Relaxed structures: P213 CoSi(110) on I-42d AgInS2(101)

4 cells of CoSi(110) on 3 of AgInS2(101), with [1-1-2] along [1-3-1]; the film is strained by +2.4% and +0.7% in the plane and −0.9% along its normal. The learned potential PET-MAD placed the film on the substrate, for up to three pairs of terminations. DFT then relaxed up to 6 Å on each side of the interface, with the rest of the substrate held and the rest of the film rigid, and the same atoms of each slab alone.

The interface (30 Ag, 64 Co, 30 In, 60 S and 64 Si atoms), relaxed in r2SCAN+rVV10:
248
Lattice="8.8153 6.3365 0 -8.8153 6.3365 0 0 0 51.2" pbc="T T F"
S -4.534 4.84 6.766
S 1.343 4.84 6.766
S -1.595 11.176 6.766
S -1.465 2.443 7.671
S -4.404 8.779 7.671
S 1.473 8.779 7.671
In -5.5 6.646 7.968
In 0.377 6.646 7.968
In 6.254 6.646 7.968
In -2.928 4.234 8.484
In 2.949 4.234 8.484
In 0.01 10.57 8.484
S -7.504 6.24 9.278
S -1.627 6.24 9.278
S 4.25 6.24 9.278
Ag -0.201 1.953 9.788
Ag -3.14 8.29 9.788
Ag 2.737 8.29 9.788
S -4.314 3.68 10.499
S 1.563 3.679 10.499
S -1.376 10.016 10.499
Ag -5.857 5.591 11.118
Ag 0.02 5.591 11.118
Ag 5.897 5.591 11.118
S -1.469 1.238 11.87
S -4.408 7.574 11.87
S 1.469 7.574 11.87
In -2.938 3.134 12.468
In 2.938 3.134 12.468
In 0 9.471 12.468
S -1.529 5.059 13.119
S 4.348 5.059 13.119
S 1.409 11.396 13.119
In 0 0.647 13.77
In -2.938 6.984 13.77
In 2.938 6.984 13.77
S 1.469 2.544 14.367
S -1.469 8.881 14.367
S 4.408 8.881 14.367
Ag -5.877 4.497 15.071
Ag 0 4.497 15.071
Ag 5.877 4.497 15.071
S -4.348 6.422 15.722
S 1.529 6.422 15.722
S 7.406 6.422 15.722
Ag -5.877 8.347 16.373
Ag 0 8.347 16.373
Ag 5.877 8.347 16.373
S -1.469 3.963 17.077
S 4.408 3.963 17.077
S 1.469 10.299 17.077
In -2.938 5.86 17.675
In 2.938 5.86 17.675
In 0 12.196 17.675
S 1.409 1.448 18.326
S -1.529 7.785 18.326
S 4.348 7.785 18.326
In 0 3.373 18.976
In -2.938 9.709 18.976
In 2.938 9.709 18.976
S -4.408 5.27 19.574
S 1.469 5.27 19.574
S -1.469 11.606 19.574
Ag -5.877 7.222 20.278
Ag 0 7.222 20.278
Ag 5.877 7.222 20.278
S -1.409 2.811 20.929
S -4.348 9.147 20.929
S 1.529 9.147 20.929
Ag -2.938 4.735 21.58
Ag 2.938 4.735 21.58
Ag 0 11.072 21.58
S -7.346 6.688 22.284
S -1.469 6.688 22.284
S 4.408 6.688 22.284
In 0 2.248 22.882
In -2.938 8.585 22.882
In 2.938 8.585 22.882
S -4.468 4.173 23.532
S 1.409 4.173 23.532
S -1.529 10.51 23.532
In -5.877 6.098 24.183
In 0 6.098 24.183
In 5.877 6.098 24.183
S -1.469 1.659 24.781
S -4.408 7.995 24.781
S 1.469 7.995 24.781
Ag -2.938 3.611 25.485
Ag 2.938 3.611 25.485
Ag 0 9.948 25.485
S -7.286 5.536 26.136
S -1.409 5.536 26.136
S 4.468 5.536 26.136
Ag 0.088 1.247 26.808
Ag 2.928 7.423 26.765
Ag -3.189 7.236 26.916
S -1.713 9.351 27.257
S 4.409 9.345 27.478
S 1.73 2.981 27.714
In 0.113 4.8 27.969
In -5.787 4.994 28.016
In 5.894 5.037 28.083
S 1.447 6.777 28.732
S 7.45 6.825 28.789
S -4.455 6.774 29.047
In -0.112 8.655 28.955
In -2.745 2.507 29.238
S 1.24 10.616 29.589
S -1.626 4.619 29.729
In 3.178 2.551 29.92
S 4.415 4.741 30.021
S -1.596 8.15 30.919
Ag 2.111 6.292 31.102
Ag -0.248 12.025 31.107
S 0.897 1.81 31.286
S 5.143 7.805 31.322
Ag -3.739 6.037 31.422
Ag -0.118 4.446 31.697
Ag -2.757 10.348 31.831
Ag 1.841 10.071 31.886
Si -4.938 8.422 32.643
Si -0.374 8.407 32.712
Si 3.718 8.445 32.738
Si -0.598 2.05 32.793
Si -5.737 5.803 33.234
Co 1.818 1.341 33.324
Si 7.419 5.793 33.313
Co 1.704 7.749 33.325
Co 6.205 7.692 33.286
Co -2.636 7.765 33.257
Si -1.418 5.806 33.4
Si 3.022 5.793 33.358
Co 0.749 11.652 33.93
Co -3.612 5.315 33.955
Co 0.806 5.298 33.971
Co 5.166 5.307 33.972
Co -1.351 9.952 34.105
Co 3.043 3.644 34.157
Co -1.354 3.666 34.15
Co 3.063 10.025 34.167
Si -3.511 3.116 34.666
Si 0.909 3.099 34.701
Si -3.529 9.453 34.665
Si 0.882 9.474 34.727
Co -0.449 1.18 34.837
Co -4.877 7.547 34.807
Co -0.453 7.5 34.807
Co 3.963 7.524 34.798
Si -7.129 6.826 35.386
Si 1.692 6.841 35.389
Si 6.091 6.838 35.383
Si -2.737 6.884 35.359
Si -0.518 11.578 35.749
Si -0.496 5.245 35.772
Si 3.907 5.232 35.78
Si -4.915 5.262 35.752
Si -1.33 2.693 36.326
Si 3.069 2.69 36.319
Co -2.642 4.591 36.304
Co 1.76 4.596 36.328
Co 6.175 4.576 36.33
Si -1.332 9.026 36.304
Si 3.091 9.032 36.322
Co 1.765 10.923 36.315
Co 0.825 2.09 36.969
Co -3.59 8.428 36.954
Co 0.818 8.43 36.962
Co 5.231 8.426 36.96
Co -5.776 6.858 37.218
Co -1.373 6.867 37.202
Co 3.042 6.865 37.212
Co 7.442 6.855 37.215
Si -7.945 6.261 37.839
Si -3.533 6.261 37.832
Si 0.869 6.265 37.842
Si 5.281 6.261 37.844
Co -4.844 4.345 37.858
Co -0.442 4.344 37.865
Co 3.966 4.341 37.867
Co -0.436 10.682 37.855
Si -2.704 3.673 38.427
Si 1.704 3.673 38.427
Si -2.704 10.009 38.427
Si 1.704 10.009 38.427
Si -0.499 2.103 38.822
Si -4.907 8.439 38.822
Si -0.499 8.439 38.822
Si 3.909 8.439 38.822
Co 1.766 1.417 39.367
Si -5.736 5.851 39.389
Si -1.329 5.851 39.389
Si 3.079 5.851 39.389
Si 7.487 5.851 39.389
Co -2.642 7.754 39.367
Co 1.766 7.754 39.367
Co 6.173 7.754 39.367
Co -3.582 5.259 40.005
Co 0.826 5.259 40.005
Co 5.234 5.259 40.005
Co 0.826 11.595 40.005
Co -1.379 3.679 40.251
Co 3.029 3.679 40.251
Co -1.379 10.016 40.251
Co 3.029 10.016 40.251
Co -0.435 1.198 40.901
Si -3.528 3.071 40.919
Si 0.88 3.071 40.919
Co -4.843 7.535 40.901
Co -0.435 7.535 40.901
Co 3.972 7.535 40.901
Si -3.528 9.407 40.919
Si 0.88 9.407 40.919
Si -7.113 6.867 41.48
Si -2.705 6.867 41.48
Si 1.702 6.867 41.48
Si 6.11 6.867 41.48
Si -4.911 5.258 41.846
Si -0.503 5.258 41.846
Si 3.904 5.258 41.846
Si -0.503 11.594 41.846
Co -2.644 4.576 42.345
Co 1.764 4.576 42.345
Co 6.172 4.576 42.345
Co 1.764 10.912 42.345
Si -1.315 2.634 42.612
Si 3.092 2.634 42.612
Si -1.315 8.971 42.612
Si 3.092 8.971 42.612
Co 0.852 2.11 43.101
Co -3.556 8.446 43.101
Co 0.852 8.446 43.101
Co 5.26 8.446 43.101
Co -5.814 6.772 43.263
Co -1.406 6.772 43.263
Co 3.002 6.772 43.263
Co 7.409 6.772 43.263
Co -4.83 4.355 43.895
Co -0.423 4.355 43.895
Co 3.985 4.355 43.895
Si -7.98 6.265 43.891
Si -3.573 6.265 43.891
Si 0.835 6.265 43.891
Si 5.242 6.265 43.891
Co -0.423 10.691 43.895
Si -2.651 3.801 44.462
Si 1.757 3.801 44.462
Si -2.651 10.137 44.462
Si 1.757 10.137 44.462

The strained slab of P213 CoSi(110) alone (64 Co and 64 Si atoms), relaxed in r2SCAN+rVV10:
128
Lattice="8.8153 6.3365 0 -8.8153 6.3365 0 0 0 25.6" pbc="T T F"
Si -0.41 1.965 6.927
Si -4.817 8.302 6.927
Si -0.41 8.302 6.927
Si 3.998 8.302 6.927
Co 1.818 1.408 7.509
Si -5.745 5.825 7.478
Si -1.337 5.825 7.478
Si 3.07 5.825 7.478
Si 7.478 5.825 7.478
Co -2.59 7.745 7.509
Co 1.818 7.745 7.509
Co 6.226 7.745 7.509
Co -3.579 5.343 8.136
Co 0.829 5.343 8.136
Co 5.236 5.343 8.136
Co 0.829 11.679 8.136
Co -1.314 3.654 8.287
Co 3.094 3.654 8.287
Co -1.314 9.991 8.287
Co 3.094 9.99 8.287
Si -3.474 3.144 8.805
Si 0.933 3.145 8.805
Si -3.474 9.481 8.805
Si 0.933 9.481 8.805
Co -0.391 1.194 9.061
Co -4.799 7.531 9.061
Co -0.391 7.531 9.061
Co 4.017 7.531 9.061
Si -7.067 6.844 9.561
Si -2.659 6.844 9.561
Si 1.749 6.844 9.561
Si 6.156 6.844 9.561
Si -4.874 5.242 9.926
Si -0.466 5.242 9.926
Si 3.941 5.242 9.926
Si -0.466 11.578 9.926
Si -1.288 2.704 10.492
Si 3.12 2.704 10.492
Co -2.599 4.585 10.5
Co 1.808 4.585 10.5
Co 6.216 4.585 10.5
Si -1.288 9.041 10.492
Si 3.12 9.041 10.492
Co 1.808 10.921 10.5
Co 0.864 2.088 11.153
Co -3.544 8.425 11.153
Co 0.864 8.425 11.153
Co 5.272 8.425 11.153
Co -5.73 6.859 11.405
Co -1.323 6.859 11.405
Co 3.085 6.859 11.405
Co 7.493 6.859 11.405
Co -4.802 4.352 12.034
Co -0.394 4.352 12.034
Co 4.014 4.352 12.034
Si -7.895 6.26 12.019
Si -3.487 6.26 12.019
Si 0.92 6.26 12.019
Si 5.328 6.26 12.019
Co -0.394 10.688 12.034
Si -2.66 3.677 12.609
Si 1.747 3.677 12.609
Si -2.66 10.013 12.609
Si 1.747 10.013 12.609
Si -0.456 2.107 13.004
Si -4.863 8.444 13.004
Si -0.456 8.444 13.004
Si 3.952 8.444 13.004
Co 1.809 1.421 13.549
Co -2.599 7.758 13.549
Co 1.809 7.758 13.549
Co 6.216 7.758 13.549
Si -5.693 5.855 13.571
Si -1.285 5.855 13.571
Si 3.122 5.855 13.571
Si 7.53 5.855 13.571
Co -3.539 5.263 14.186
Co 0.869 5.263 14.186
Co 5.277 5.263 14.186
Co 0.869 11.599 14.186
Co -1.336 3.684 14.433
Co 3.072 3.684 14.433
Co -1.336 10.02 14.433
Co 3.072 10.02 14.433
Co -0.392 1.202 15.082
Si -3.485 3.075 15.101
Si 0.923 3.075 15.101
Co -4.8 7.539 15.082
Co -0.392 7.539 15.082
Co 4.016 7.539 15.082
Si -3.485 9.411 15.101
Si 0.923 9.411 15.101
Si -7.07 6.871 15.661
Si -2.662 6.871 15.661
Si 1.746 6.871 15.661
Si 6.153 6.871 15.661
Si -4.868 5.262 16.027
Si -0.46 5.262 16.027
Si 3.947 5.262 16.027
Si -0.46 11.598 16.027
Co -2.601 4.58 16.527
Co 1.807 4.58 16.527
Co 6.215 4.58 16.527
Co 1.807 10.916 16.527
Si -1.272 2.639 16.793
Si 3.136 2.639 16.793
Si -1.272 8.975 16.793
Si 3.136 8.975 16.793
Co 0.895 2.114 17.282
Co -3.512 8.45 17.282
Co 0.895 8.45 17.282
Co 5.303 8.45 17.282
Co -5.77 6.776 17.444
Co -1.363 6.776 17.444
Co 3.045 6.776 17.444
Co 7.453 6.776 17.444
Co -4.787 4.359 18.077
Co -0.379 4.359 18.077
Co 4.028 4.359 18.077
Si -7.937 6.269 18.072
Si -3.53 6.269 18.072
Si 0.878 6.269 18.072
Si 5.286 6.269 18.072
Co -0.38 10.695 18.077
Si -2.607 3.805 18.643
Si 1.8 3.805 18.643
Si -2.607 10.141 18.643
Si 1.8 10.141 18.643

The interface (30 Ag, 64 Co, 30 In, 60 S and 64 Si atoms), relaxed in r2SCAN+rVV10:
248
Lattice="8.8153 6.3365 0 -8.8153 6.3365 0 0 0 50.4" pbc="T T F"
S -6.958 7.356 6.523
S -1.082 7.356 6.523
S 4.795 7.356 6.523
Ag -2.833 5.902 7.137
Ag 3.044 5.902 7.137
Ag 0.106 12.238 7.137
Ag 0.291 2.361 7.875
Ag -2.648 8.698 7.875
Ag 3.229 8.698 7.875
S -4.55 4.72 8.254
S 1.327 4.72 8.254
S -1.611 11.057 8.254
In -5.962 6.768 8.662
In -0.085 6.768 8.662
In 5.792 6.768 8.662
S -1.586 2.314 9.464
S -4.524 8.65 9.464
S 1.353 8.65 9.464
In -2.938 4.29 10.11
In 2.939 4.29 10.11
In 0.001 10.626 10.11
S -7.326 6.169 10.674
S -1.449 6.169 10.674
S 4.428 6.169 10.674
Ag 0 1.772 11.391
Ag -2.938 8.108 11.391
Ag 2.938 8.108 11.391
S -4.348 3.697 12.042
S 1.529 3.696 12.042
S -1.409 10.033 12.042
Ag -5.877 5.621 12.693
Ag 0 5.621 12.693
Ag 5.877 5.621 12.693
S -1.469 1.238 13.397
S -4.408 7.574 13.397
S 1.469 7.574 13.397
In -2.938 3.134 13.994
In 2.938 3.134 13.994
In 0 9.471 13.994
S -1.529 5.059 14.645
S 4.348 5.059 14.645
S 1.409 11.396 14.645
In 0 0.647 15.296
In -2.938 6.984 15.296
In 2.938 6.984 15.296
S 1.469 2.544 15.894
S -1.469 8.881 15.894
S 4.408 8.881 15.894
Ag -5.877 4.497 16.598
Ag 0 4.497 16.598
Ag 5.877 4.497 16.598
S -4.348 6.422 17.249
S 1.529 6.422 17.249
S 7.406 6.422 17.249
Ag -5.877 8.347 17.899
Ag 0 8.347 17.899
Ag 5.877 8.347 17.899
S -1.469 3.963 18.603
S 4.408 3.963 18.603
S 1.469 10.299 18.603
In -2.938 5.86 19.201
In 2.938 5.86 19.201
In 0 12.196 19.201
S 1.409 1.448 19.852
S -1.529 7.785 19.852
S 4.348 7.785 19.852
In 0 3.373 20.503
In -2.938 9.709 20.503
In 2.938 9.709 20.503
S -4.408 5.27 21.1
S 1.469 5.27 21.1
S -1.469 11.606 21.1
Ag -5.877 7.222 21.804
Ag 0 7.222 21.804
Ag 5.877 7.222 21.804
S -1.409 2.811 22.455
S -4.348 9.147 22.455
S 1.529 9.147 22.455
Ag -2.938 4.735 23.106
Ag 2.938 4.735 23.106
Ag 0 11.072 23.106
S -7.346 6.688 23.81
S -1.469 6.688 23.81
S 4.408 6.688 23.81
In 0 2.248 24.408
In -2.938 8.585 24.408
In 2.938 8.585 24.408
S -4.468 4.173 25.059
S 1.409 4.173 25.059
S -1.529 10.51 25.059
In -5.877 6.098 25.709
In 0 6.098 25.709
In 5.877 6.098 25.709
S -1.408 1.587 26.341
S -4.47 8.049 26.309
S 1.456 8.01 26.275
Ag -2.729 3.675 26.843
Ag 0.098 10.043 26.992
Ag 2.818 3.63 27.134
S 4.553 5.465 27.63
S -1.382 5.571 27.717
S -7.266 5.657 27.708
Ag 3.03 7.412 28.147
Ag -3.012 7.423 28.253
Ag -0.034 1.231 28.453
S 4.546 9.314 28.819
S 1.212 3.3 29.037
S -1.304 9.204 28.984
In -5.469 5.084 29.317
In 6.214 4.867 29.366
In -0.345 5.072 30.033
S 1.368 6.974 29.964
S -4.327 6.972 30.507
S 7.533 6.606 30.608
S 4.255 4.632 30.916
S 2.058 10.084 31.038
In 2.417 2.574 31.059
In 4.092 8.355 31.129
S -2.121 3.578 31.196
In -0.668 8.513 31.323
Si 1.698 6.764 32.14
Si -7.143 6.707 32.191
Si -2.683 6.849 32.219
Si 6.173 6.851 32.277
Co 3.991 6.193 32.583
Co -4.785 6.142 32.747
Co -0.467 6.147 32.705
Co 8.38 6.116 32.731
Si 5.288 4.101 32.787
Si 0.808 4.23 32.827
Si -3.535 4.268 32.762
Si 0.759 10.571 32.79
Co 2.991 10.022 33.229
Co -1.4 3.625 33.37
Co 2.965 3.66 33.416
Co -1.4 9.963 33.394
Co 0.85 2.037 33.602
Co -3.537 8.363 33.65
Co 0.851 8.374 33.594
Co 5.255 8.399 33.589
Si 3.077 7.827 34.121
Si -1.289 1.473 34.164
Co 1.762 5.891 34.235
Co 6.134 5.855 34.237
Si -5.711 7.827 34.158
Si -1.312 7.812 34.244
Co -7.072 5.895 34.266
Co -2.656 5.896 34.276
Si -4.945 5.239 34.812
Si -0.521 5.227 34.816
Si 3.904 5.231 34.776
Si -0.536 11.566 34.833
Si -2.724 3.637 35.192
Si 1.69 3.626 35.217
Si -2.702 9.944 35.232
Si 1.704 9.978 35.163
Co 3.93 9.316 35.704
Si 0.87 1.081 35.768
Co -0.468 2.993 35.752
Co 3.957 2.975 35.774
Si -3.551 7.398 35.792
Si 0.882 7.403 35.767
Si 5.271 7.408 35.764
Co -0.429 9.313 35.774
Co -5.797 6.809 36.408
Co -1.379 6.799 36.414
Co 3.03 6.811 36.39
Co 7.426 6.818 36.388
Co 5.232 5.238 36.646
Co -3.593 5.227 36.653
Co 0.824 5.241 36.653
Co 0.825 11.578 36.654
Co -2.664 2.718 37.294
Co 1.746 2.72 37.304
Si -5.753 4.643 37.278
Si -1.345 4.635 37.285
Si 3.067 4.643 37.272
Co -2.647 9.054 37.316
Co 1.765 9.064 37.288
Si -1.342 10.983 37.287
Si -0.509 2.054 37.867
Si -4.917 8.391 37.867
Si -0.509 8.391 37.867
Si 3.899 8.391 37.867
Si -7.12 6.821 38.262
Si -2.712 6.821 38.262
Si 1.696 6.821 38.262
Si 6.103 6.821 38.262
Si -3.542 4.232 38.83
Si 0.866 4.232 38.83
Si 5.274 4.232 38.83
Co -4.855 6.135 38.808
Co -0.447 6.135 38.808
Co 3.96 6.135 38.808
Co 8.368 6.135 38.808
Si 0.866 10.569 38.83
Co -1.387 3.64 39.445
Co 3.021 3.64 39.445
Co -1.387 9.977 39.445
Co 3.021 9.977 39.445
Co 0.816 2.061 39.692
Co -3.592 8.398 39.692
Co 0.816 8.398 39.692
Co 5.224 8.398 39.692
Co -7.056 5.916 40.341
Co -2.648 5.916 40.341
Co 1.759 5.916 40.341
Co 6.167 5.916 40.341
Si -1.333 1.452 40.36
Si -5.741 7.789 40.36
Si -1.333 7.789 40.36
Si 3.075 7.789 40.36
Si -4.918 5.249 40.92
Si -0.511 5.249 40.92
Si 3.897 5.249 40.92
Si -0.511 11.585 40.92
Si -2.716 3.64 41.286
Si 1.691 3.64 41.286
Si -2.716 9.976 41.286
Si 1.691 9.976 41.286
Co -0.449 2.957 41.785
Co 3.959 2.957 41.785
Co -0.449 9.294 41.785
Co 3.959 9.294 41.785
Si 0.879 1.016 42.052
Si -3.528 7.353 42.052
Si 0.879 7.353 42.052
Si 5.287 7.353 42.052
Co -5.769 6.828 42.541
Co -1.361 6.828 42.541
Co 3.047 6.828 42.541
Co 7.454 6.828 42.541
Co -3.619 5.154 42.703
Co 0.789 5.154 42.703
Co 5.197 5.154 42.703
Co 0.789 11.49 42.703
Co -2.636 2.736 43.335
Co 1.772 2.736 43.335
Si -5.786 4.647 43.331
Si -1.378 4.647 43.331
Si 3.03 4.647 43.331
Co -2.636 9.073 43.335
Co 1.772 9.073 43.335
Si -1.378 10.983 43.331
Si -0.456 2.182 43.902
Si -4.863 8.519 43.902
Si -0.456 8.519 43.902
Si 3.952 8.519 43.902
